Relaxed structures from a DFT study of Cu on Ge's site at the 90° Shockley partial in Ge (Fd-3m)

They can include metastable forms and reference structures, such as a clean host or a free molecule. Learned potentials proposed many of the starting structures, and made any amorphous part.

The defect in the dipole's cell (CuGe575, charge -1), relaxed in r2SCAN:
576
Lattice="19.6782 -19.7375 0.0104 21.9969 19.7375 -0.0297 0 0 16.0607" pbc="T T T"
Ge 20.502 -16.857 0.016
Ge 22.783 -16.02 0.014
Ge 15.736 -13.562 0.013
Ge 22.695 -13.562 0.009
Ge 18.055 -12.735 0.014
Ge 24.974 -12.697 0.006
Ge 11.009 -10.292 0.017
Ge 18.027 -10.267 0.009
Ge 24.952 -10.255 0.002
Ge 20.349 -9.449 0.006
Ge 20.386 -6.986 0.005
Ge 15.739 -6.158 0
Ge 22.714 -6.166 -0.003
Ge 29.591 -6.204 0.017
Ge 8.61 -6.143 0.009
Ge 15.848 -3.688 -0.002
Ge 3.818 -2.878 0.021
Ge 18.225 -2.879 -0.006
Ge 18.534 -0.425 0.005
Ge 1.122 0.414 0.032
Ge 35.524 2.823 0.006
Ge 7.672 2.912 -0.005
Ge 21.158 2.869 -0.003
Ge 14.359 3.018 0.015
Ge 30.618 3.598 0.043
Ge 23.506 3.699 -0.007
Ge 37.826 3.709 -0.002
Ge 16.661 3.766 0.001
Ge 30.648 6.098 0.016
Ge 16.717 6.203 0.005
Ge 23.609 6.162 -0.004
Ge 32.999 6.94 -0.01
Ge 19.023 7.007 -0.003
Ge 25.951 6.975 -0.004
Ge 12.151 9.449 -0.013
Ge 25.978 9.445 -0.004
Ge 19.038 9.456 0.001
Ge 14.444 10.263 0.022
Ge 21.342 10.282 -0.007
Ge 28.312 10.263 0.009
Ge 14.404 12.7 0.044
Ge 21.303 12.74 -0.009
Ge 28.285 12.741 -0.004
Ge 16.697 13.509 -0.016
Ge 23.608 13.565 -0.011
Ge 23.51 16.025 -0.013
Ge 18.868 16.834 -0.019
Ge 29.631 -3.753 0.077
Ge 3.488 -0.415 0.083
Ge 7.949 0.445 0.073
Ge 31.939 -2.996 0.19
Ge 13.93 0.639 0.273
Ge 32.484 -0.646 0.694
Ge 11.609 0.644 1.303
Ge 34.792 -0.629 1.733
Ge 11.045 2.995 1.842
Ge 12.201 -6.081 1.942
Ge 12.24 -3.577 1.873
Ge 28.809 -0.44 1.947
Ge 24.354 0.398 1.923
Ge 8.717 7.063 1.938
Ge 17.045 -16.854 2.024
Ge 19.339 -16.015 2.025
Ge 19.236 -13.557 2.018
Ge 26.125 -13.53 1.998
Ge 14.505 -12.793 2.019
Ge 21.538 -12.732 2.014
Ge 14.505 -10.295 2.01
Ge 21.508 -10.274 2.01
Ge 28.378 -10.253 1.981
Ge 16.845 -9.462 2.018
Ge 30.692 -9.502 2.006
Ge 9.838 -9.433 2.026
Ge 23.811 -9.441 2.01
Ge 30.681 -7.084 2.015
Ge 16.883 -6.981 2.019
Ge 23.843 -6.988 2.008
Ge 9.845 -6.924 2.012
Ge 19.23 -6.169 2.013
Ge 26.155 -6.175 1.998
Ge 5.024 -3.688 2.035
Ge 19.355 -3.702 2.007
Ge 26.252 -3.719 1.995
Ge 35.228 -3.017 2.024
Ge 21.713 -2.879 1.985
Ge 7.349 -2.828 2.044
Ge 14.689 -2.817 1.984
Ge 21.982 -0.422 1.981
Ge 17.501 0.424 2.035
Ge 39.364 0.419 1.991
Ge 4.263 2.884 2.015
Ge 17.721 2.882 2.013
Ge 24.664 2.855 1.986
Ge 34.17 3.533 2.002
Ge 20.044 3.705 2.007
Ge 27.055 3.652 1.983
Ge 6.508 3.765 1.98
Ge 13.274 3.893 1.998
Ge 27.127 6.134 1.994
Ge 34.16 6.055 1.993
Ge 20.143 6.163 2.005
Ge 13.298 6.297 2.013
Ge 29.489 6.929 2.038
Ge 15.605 7.038 2.014
Ge 22.464 6.994 2.002
Ge 29.505 9.432 2.015
Ge 15.601 9.467 2.024
Ge 22.492 9.458 2.004
Ge 17.894 10.282 2.009
Ge 24.814 10.283 2
Ge 17.848 12.727 2.007
Ge 24.785 12.75 2
Ge 20.138 13.555 2.001
Ge 27.107 13.582 2.003
Ge 20.034 16.006 1.99
Ge 22.315 16.846 1.992
Ge 22.012 19.309 2.005
Ge 32.966 -6.282 2.109
Ge 28.555 -2.902 2.058
Ge 15.186 -0.385 2.083
Ge 4.665 0.432 2.089
Ge 31.71 2.766 2.114
Ge 32.971 -3.858 2.193
Ge 7.08 -0.358 2.197
Ge 31.102 0.357 2.421
Ge 11.746 -0.36 3.608
Ge 35.757 0.353 3.834
Ge 11.135 -2.767 3.909
Ge 38.17 -0.438 3.941
Ge 27.668 0.39 3.925
Ge 9.888 3.85 3.862
Ge 9.872 6.273 3.922
Ge 20.512 -16.852 4.032
Ge 22.79 -16.011 4.032
Ge 15.728 -13.583 4.021
Ge 22.692 -13.56 4.023
Ge 18.048 -12.75 4.023
Ge 24.979 -12.73 4.016
Ge 11.007 -10.3 4.027
Ge 18.025 -10.283 4.02
Ge 24.942 -10.286 4.014
Ge 20.347 -9.461 4.018
Ge 27.235 -9.468 3.997
Ge 13.337 -9.426 4.008
Ge 20.384 -6.998 4.016
Ge 27.236 -7.04 4.009
Ge 13.356 -6.921 3.985
Ge 29.546 -6.311 4.018
Ge 22.704 -6.169 4.013
Ge 8.681 -6.053 4.031
Ge 15.72 -6.129 4.025
Ge 29.579 -3.904 4.014
Ge 22.811 -3.711 4.003
Ge 15.806 -3.648 4.029
Ge 8.669 -3.533 4.023
Ge 3.785 -2.889 4.034
Ge 18.206 -2.864 4.021
Ge 25.128 -2.886 3.994
Ge 3.47 -0.424 4.039
Ge 25.356 -0.428 3.977
Ge 1.144 0.422 4.014
Ge 20.886 0.412 4.027
Ge 28.162 2.821 4.03
Ge 35.486 2.825 3.982
Ge 14.297 2.904 3.982
Ge 21.17 2.869 4.01
Ge 7.622 3.012 4.014
Ge 16.608 3.713 4.017
Ge 23.519 3.695 3.997
Ge 37.807 3.685 3.991
Ge 16.695 6.169 4.021
Ge 23.621 6.165 4.003
Ge 32.998 6.927 4.011
Ge 19.006 6.985 4.013
Ge 25.963 6.989 3.996
Ge 12.16 7.067 4.017
Ge 19.027 9.438 4.014
Ge 12.15 9.485 4.027
Ge 25.996 9.468 4.002
Ge 14.461 10.244 4.046
Ge 21.331 10.271 4.014
Ge 28.336 10.301 4.012
Ge 21.291 12.729 4.012
Ge 28.333 12.797 4.005
Ge 16.709 13.522 4.032
Ge 23.595 13.553 4.008
Ge 23.485 16.01 4.004
Ge 18.898 16.848 4.007
Ge 36.335 -3.774 4.057
Ge 18.513 -0.41 4.082
Ge 14.042 0.442 4.063
Ge 30.607 3.58 4.147
Ge 30.643 6.085 4.079
Ge 14.44 12.665 4.084
Ge 31.802 -3.004 4.2
Ge 8.049 0.624 4.3
Ge 31.232 -0.649 4.722
Ge 10.361 0.635 5.34
Ge 28.91 -0.636 5.738
Ge 39.343 0.408 5.948
Ge 10.923 2.976 5.87
Ge 17.015 -16.865 6.035
Ge 19.318 -16.03 6.037
Ge 19.224 -13.569 6.034
Ge 26.123 -13.514 6.038
Ge 14.553 -12.74 6.028
Ge 21.528 -12.744 6.032
Ge 14.529 -10.261 6.013
Ge 21.496 -10.286 6.029
Ge 28.383 -10.262 6.002
Ge 23.799 -9.459 6.021
Ge 30.682 -9.463 6.041
Ge 9.837 -9.439 6.036
Ge 16.863 -9.446 6.025
Ge 16.898 -6.976 6.021
Ge 23.823 -7.011 6.022
Ge 9.845 -6.934 6.034
Ge 19.241 -6.167 6.023
Ge 26.128 -6.208 6.018
Ge 12.196 -6.089 6.009
Ge 26.186 -3.769 6.006
Ge 5.008 -3.711 6.029
Ge 19.359 -3.705 6.021
Ge 12.23 -3.587 5.984
Ge 28.482 -3.018 5.962
Ge 21.709 -2.876 6.02
Ge 35.162 -2.921 6.038
Ge 7.312 -2.825 6.019
Ge 34.885 -0.452 5.957
Ge 21.997 -0.422 6.03
Ge 24.332 0.418 6.012
Ge 4.269 2.897 6.029
Ge 17.709 2.874 6.027
Ge 24.64 2.874 6.017
Ge 13.234 3.738 5.998
Ge 20.042 3.695 6.017
Ge 27.007 3.701 6.012
Ge 34.312 3.666 6.027
Ge 6.52 3.789 6.042
Ge 34.23 6.143 6.014
Ge 13.265 6.184 6.009
Ge 20.142 6.159 6.02
Ge 27.107 6.168 6.014
Ge 8.732 7.043 5.956
Ge 15.57 6.992 6.032
Ge 22.467 6.982 6.015
Ge 29.463 6.973 6.05
Ge 22.493 9.446 6.017
Ge 29.496 9.459 6.027
Ge 17.885 10.248 6.026
Ge 24.815 10.267 6.015
Ge 17.851 12.692 6.029
Ge 24.78 12.734 6.012
Ge 20.132 13.555 6.022
Ge 27.1 13.562 6.013
Ge 20.036 16.013 6.027
Ge 22.32 16.85 6.018
Ge 22.03 19.318 5.986
Ge 30.668 -7.042 6.058
Ge 32.966 -6.267 6.097
Ge 14.647 -2.816 6.066
Ge 6.801 -0.387 6.13
Ge 4.498 0.43 6.069
Ge 17.332 0.427 6.093
Ge 31.989 2.803 6.136
Ge 15.582 9.434 6.055
Ge 32.949 -3.845 6.162
Ge 14.905 -0.348 6.202
Ge 32.606 0.388 6.437
Ge 10.23 -0.392 7.62
Ge 27.957 0.365 7.839
Ge 10.854 -2.804 7.915
Ge 36.028 0.377 7.934
Ge 9.89 3.834 7.91
Ge 20.502 -16.857 8.046
Ge 22.783 -16.02 8.044
Ge 15.735 -13.563 8.042
Ge 22.695 -13.562 8.039
Ge 18.053 -12.736 8.043
Ge 24.974 -12.696 8.036
Ge 11.01 -10.291 8.045
Ge 18.025 -10.268 8.039
Ge 24.951 -10.253 8.032
Ge 13.348 -9.451 8.024
Ge 20.347 -9.45 8.036
Ge 27.25 -9.432 8.01
Ge 13.383 -6.963 8
Ge 20.384 -6.987 8.036
Ge 27.275 -6.991 8.028
Ge 15.74 -6.158 8.032
Ge 22.71 -6.165 8.034
Ge 8.61 -6.143 8.039
Ge 36.274 -3.795 8.043
Ge 8.528 -3.667 8.027
Ge 15.849 -3.689 8.033
Ge 22.837 -3.703 8.031
Ge 29.584 -3.727 7.997
Ge 18.226 -2.88 8.033
Ge 25.178 -2.889 8.034
Ge 18.534 -0.426 8.039
Ge 25.542 -0.438 7.952
Ge 38.331 -0.436 7.992
Ge 20.871 0.414 8.02
Ge 28.21 2.827 7.971
Ge 35.522 2.82 8.037
Ge 7.673 2.913 8.025
Ge 21.159 2.868 8.03
Ge 14.36 3.017 8.047
Ge 23.507 3.698 8.029
Ge 37.823 3.707 8.026
Ge 16.663 3.765 8.033
Ge 30.65 6.099 8.039
Ge 16.718 6.202 8.039
Ge 23.61 6.161 8.028
Ge 9.864 6.255 7.964
Ge 33 6.942 8.018
Ge 12.16 7.035 8.01
Ge 19.024 7.006 8.03
Ge 25.952 6.975 8.031
Ge 25.979 9.445 8.028
Ge 12.146 9.457 8.025
Ge 19.039 9.455 8.036
Ge 21.343 10.281 8.026
Ge 28.313 10.262 8.04
Ge 21.303 12.739 8.027
Ge 28.286 12.74 8.026
Ge 16.691 13.509 8.027
Ge 23.609 13.564 8.022
Ge 23.512 16.024 8.022
Ge 18.857 16.832 8.034
Ge 29.579 -6.179 8.061
Ge 3.819 -2.878 8.053
Ge 3.488 -0.415 8.113
Ge 1.122 0.414 8.065
Ge 7.95 0.445 8.102
Ge 30.621 3.601 8.063
Ge 14.441 10.264 8.063
Ge 14.397 12.699 8.113
Ge 31.902 -2.991 8.198
Ge 13.931 0.638 8.304
Ge 32.47 -0.639 8.714
Ge 11.609 0.646 9.333
Ge 34.773 -0.632 9.761
Ge 12.24 -3.577 9.905
Ge 28.825 -0.474 9.946
Ge 11.044 2.997 9.871
Ge 19.235 -13.557 10.048
Ge 26.121 -13.536 10.028
Ge 14.507 -12.788 10.048
Ge 21.537 -12.733 10.044
Ge 14.507 -10.292 10.04
Ge 21.508 -10.274 10.039
Ge 28.372 -10.265 10.011
Ge 16.847 -9.46 10.049
Ge 30.674 -9.48 10.034
Ge 23.811 -9.44 10.042
Ge 23.855 -6.985 10.037
Ge 9.845 -6.924 10.042
Ge 19.233 -6.169 10.047
Ge 26.166 -6.167 10.046
Ge 12.201 -6.082 9.973
Ge 26.348 -3.71 10.027
Ge 21.715 -2.881 10.042
Ge 14.688 -2.817 10.016
Ge 21.99 -0.424 10.018
Ge 24.365 0.396 9.967
Ge 39.358 0.419 10.021
Ge 4.261 2.881 10.045
Ge 17.722 2.881 10.045
Ge 24.669 2.852 10.022
Ge 34.172 3.544 10.029
Ge 27.064 3.64 10.017
Ge 20.045 3.704 10.039
Ge 6.506 3.761 10.009
Ge 13.272 3.896 10.027
Ge 27.131 6.124 10.026
Ge 34.164 6.062 10.022
Ge 20.145 6.162 10.037
Ge 13.295 6.302 10.043
Ge 15.603 7.039 10.046
Ge 22.465 6.993 10.034
Ge 8.713 7.056 9.963
Ge 29.507 9.428 10.045
Ge 22.494 9.456 10.036
Ge 17.891 10.283 10.042
Ge 24.816 10.281 10.033
Ge 17.845 12.728 10.045
Ge 24.788 12.748 10.032
Ge 20.135 13.554 10.035
Ge 27.11 13.581 10.034
Ge 20.031 16.005 10.03
Ge 22.313 16.845 10.026
Ge 22.007 19.308 10.034
Ge 17.043 -16.853 10.053
Ge 19.337 -16.016 10.055
Ge 9.839 -9.434 10.055
Ge 30.613 -7.06 10.1
Ge 16.886 -6.98 10.051
Ge 5.028 -3.688 10.066
Ge 19.357 -3.702 10.052
Ge 35.13 -3.031 10.073
Ge 28.702 -2.94 10.082
Ge 7.352 -2.828 10.074
Ge 15.185 -0.386 10.115
Ge 4.665 0.43 10.119
Ge 17.501 0.423 10.068
Ge 31.718 2.782 10.133
Ge 29.492 6.924 10.068
Ge 15.597 9.467 10.062
Ge 32.906 -6.268 10.154
Ge 7.081 -0.358 10.227
Ge 32.82 -3.844 10.276
Ge 31.089 0.389 10.432
Ge 11.745 -0.359 11.638
Ge 11.134 -2.766 11.94
Ge 27.702 0.347 11.949
Ge 35.745 0.358 11.859
Ge 9.887 3.85 11.892
Ge 24.966 -12.751 12.046
Ge 24.924 -10.315 12.043
Ge 20.351 -9.459 12.048
Ge 27.211 -9.515 12.025
Ge 13.338 -9.426 12.039
Ge 27.24 -7.108 12.033
Ge 20.392 -6.996 12.047
Ge 13.356 -6.921 12.015
Ge 22.716 -6.169 12.044
Cu 29.493 -3.917 11.985
Ge 22.865 -3.714 12.041
Ge 25.209 -2.907 12.028
Ge 25.384 -0.446 12.01
Ge 38.159 -0.434 11.97
Ge 1.141 0.419 12.043
Ge 35.483 2.831 12.011
Ge 14.295 2.907 12.011
Ge 21.172 2.869 12.042
Ge 7.621 3.012 12.044
Ge 16.607 3.712 12.047
Ge 23.523 3.695 12.029
Ge 37.806 3.688 12.02
Ge 23.623 6.164 12.035
Ge 9.87 6.272 11.951
Ge 32.999 6.929 12.041
Ge 19.005 6.984 12.043
Ge 25.968 6.98 12.029
Ge 12.155 7.075 12.045
Ge 19.027 9.437 12.043
Ge 25.999 9.461 12.034
Ge 21.331 10.27 12.043
Ge 28.338 10.297 12.043
Ge 21.294 12.728 12.041
Ge 28.334 12.794 12.036
Ge 23.597 13.553 12.037
Ge 23.491 16.011 12.032
Ge 18.868 16.849 12.031
Ge 20.506 -16.858 12.062
Ge 22.783 -16.021 12.062
Ge 15.729 -13.58 12.051
Ge 22.681 -13.574 12.053
Ge 18.05 -12.749 12.053
Ge 11.008 -10.299 12.058
Ge 18.028 -10.281 12.051
Ge 29.458 -6.187 12.07
Ge 8.681 -6.055 12.061
Ge 15.721 -6.129 12.056
Ge 36.295 -3.771 12.081
Ge 15.803 -3.648 12.063
Ge 8.67 -3.534 12.054
Ge 3.79 -2.889 12.063
Ge 18.203 -2.864 12.057
Ge 3.469 -0.425 12.068
Ge 18.515 -0.41 12.114
Ge 14.04 0.444 12.093
Ge 20.89 0.412 12.059
Ge 28.174 2.79 12.061
Ge 30.646 6.081 12.111
Ge 16.694 6.167 12.051
Ge 12.135 9.494 12.052
Ge 14.447 10.256 12.074
Ge 14.414 12.68 12.112
Ge 16.69 13.524 12.061
Ge 30.614 3.575 12.178
Ge 31.567 -2.935 12.291
Ge 8.049 0.624 12.331
Ge 31.251 -0.552 12.757
Ge 10.36 0.636 13.372
Ge 28.958 -0.662 13.775
Ge 10.921 2.977 13.901
Ge 14.533 -10.256 14.044
Ge 28.383 -10.273 14.029
Ge 23.802 -9.461 14.05
Ge 30.627 -7.044 14.033
Ge 26.146 -6.222 14.027
Ge 12.195 -6.09 14.04
Ge 26.354 -3.79 14.002
Ge 19.37 -3.705 14.048
Ge 12.226 -3.587 14.015
Ge 28.732 -3.097 14.002
Ge 21.727 -2.879 14.04
Ge 7.313 -2.825 14.05
Ge 34.885 -0.441 13.99
Ge 24.343 0.413 14.032
Ge 39.341 0.41 13.974
Ge 24.645 2.869 14.046
Ge 13.232 3.741 14.027
Ge 20.041 3.697 14.046
Ge 27.017 3.681 14.041
Ge 13.262 6.187 14.035
Ge 20.141 6.16 14.049
Ge 27.113 6.153 14.047
Ge 34.236 6.154 14.045
Ge 8.73 7.036 13.989
Ge 22.467 6.983 14.043
Ge 22.493 9.446 14.046
Ge 24.816 10.267 14.043
Ge 17.851 12.692 14.048
Ge 24.782 12.734 14.04
Ge 20.131 13.556 14.045
Ge 27.101 13.561 14.042
Ge 20.036 16.014 14.039
Ge 22.321 16.85 14.039
Ge 22.028 19.317 14.014
Ge 17.013 -16.862 14.064
Ge 19.317 -16.029 14.068
Ge 19.224 -13.568 14.065
Ge 26.12 -13.519 14.069
Ge 14.558 -12.733 14.058
Ge 21.528 -12.744 14.062
Ge 21.498 -10.286 14.06
Ge 30.676 -9.461 14.075
Ge 9.837 -9.441 14.067
Ge 16.867 -9.443 14.055
Ge 16.902 -6.974 14.051
Ge 23.834 -7.011 14.053
Ge 9.844 -6.936 14.065
Ge 32.923 -6.251 14.114
Ge 19.246 -6.165 14.051
Ge 5.009 -3.711 14.059
Ge 35.116 -2.913 14.054
Ge 14.642 -2.815 14.095
Ge 22.006 -0.425 14.058
Ge 4.497 0.428 14.099
Ge 17.33 0.428 14.122
Ge 4.267 2.894 14.059
Ge 17.708 2.874 14.057
Ge 34.321 3.681 14.058
Ge 6.518 3.785 14.073
Ge 15.568 6.994 14.059
Ge 29.465 6.967 14.082
Ge 15.579 9.435 14.075
Ge 29.496 9.455 14.059
Ge 17.883 10.249 14.052
Ge 32.876 -3.821 14.153
Ge 6.801 -0.387 14.16
Ge 14.903 -0.347 14.231
Ge 32 2.827 14.18
Ge 32.625 0.427 14.496
Ge 10.229 -0.393 15.651
Ge 10.852 -2.804 15.946
Ge 27.959 0.342 15.859
Ge 9.89 3.834 15.944
Ge 27.253 -9.437 16.037
Ge 13.383 -6.963 16.03
Ge 27.279 -6.997 16.05
Ge 36.289 -3.793 16.036
Ge 22.866 -3.706 16.038
Ge 25.225 -2.897 16.003
Ge 25.545 -0.442 15.976
Ge 38.338 -0.435 16.02
Ge 20.87 0.415 16.041
Ge 36.038 0.383 15.962
Ge 28.21 2.814 16.013
Ge 9.865 6.254 15.997
Ge 12.163 7.029 16.043
Ge 13.348 -9.451 16.054
Ge 8.526 -3.668 16.059
